Relaxed structures: P-3m1 BaMg2P2(0001) on P-3m1 BaMg2Bi2(0001)

4 cells of BaMg2P2(0001) on 3 of BaMg2Bi2(0001), with [2-1-10] along [1-100]; the film is strained by −3.2% and −3.2% in the plane and +1.8% along its normal. The learned potential PET-MAD placed the film on the substrate, for up to three pairs of terminations. DFT then relaxed up to 6 Å on each side of the interface, with the rest of the substrate held and the rest of the film rigid, and the same atoms of each slab alone.

The strained slab of P-3m1 BaMg2P2(0001) alone (12 Ba, 24 Mg and 24 P atoms), relaxed in r2SCAN+rVV10:
60
Lattice="0 8.4186 0 -7.2907 -4.2093 0 0 0 34.56" pbc="T T F"
Mg -4.851 0 6.743
Mg -1.205 2.105 6.744
Mg -4.85 4.21 6.744
Mg -1.205 6.314 6.744
P -7.281 0.001 7.365
P -3.636 2.105 7.365
P -7.281 4.21 7.365
P -3.636 6.315 7.364
Ba -6.063 -2.1 9.564
Ba -2.418 0.005 9.565
Ba -6.063 2.109 9.563
Ba -2.418 4.214 9.563
P -4.846 0.005 11.711
P -1.201 2.11 11.711
P -4.846 4.215 11.711
P -1.201 6.319 11.711
Mg -7.277 0.005 12.492
Mg -3.632 2.11 12.492
Mg -7.277 4.214 12.492
Mg -3.632 6.319 12.492
Mg -4.848 0.003 14.355
Mg -1.202 2.108 14.355
Mg -4.848 4.212 14.355
Mg -1.202 6.317 14.355
P -7.277 0.004 15.137
P -3.632 2.108 15.137
P -7.277 4.213 15.137
P -3.632 6.318 15.137
Ba -6.063 -2.1 17.28
Ba -2.417 0.004 17.28
Ba -6.063 2.109 17.28
Ba -2.417 4.214 17.28
P -4.846 0.005 19.424
P -1.201 2.11 19.424
P -4.846 4.215 19.424
P -1.201 6.319 19.424
Mg -7.277 0.005 20.205
Mg -3.632 2.11 20.205
Mg -7.277 4.214 20.205
Mg -3.632 6.319 20.205
Mg -4.848 0.003 22.068
Mg -1.202 2.108 22.068
Mg -4.848 4.212 22.068
Mg -1.202 6.317 22.068
P -7.277 0.004 22.85
P -3.632 2.108 22.85
P -7.277 4.213 22.85
P -3.632 6.318 22.85
Ba -6.061 -2.1 24.978
Ba -2.415 0.005 24.978
Ba -6.061 2.11 24.978
Ba -2.415 4.214 24.978
P -4.848 0 27.188
P -1.203 2.105 27.188
P -4.848 4.21 27.188
P -1.203 6.314 27.188
Mg -7.28 0.002 27.807
Mg -3.634 2.107 27.807
Mg -7.28 4.212 27.807
Mg -3.634 6.316 27.807
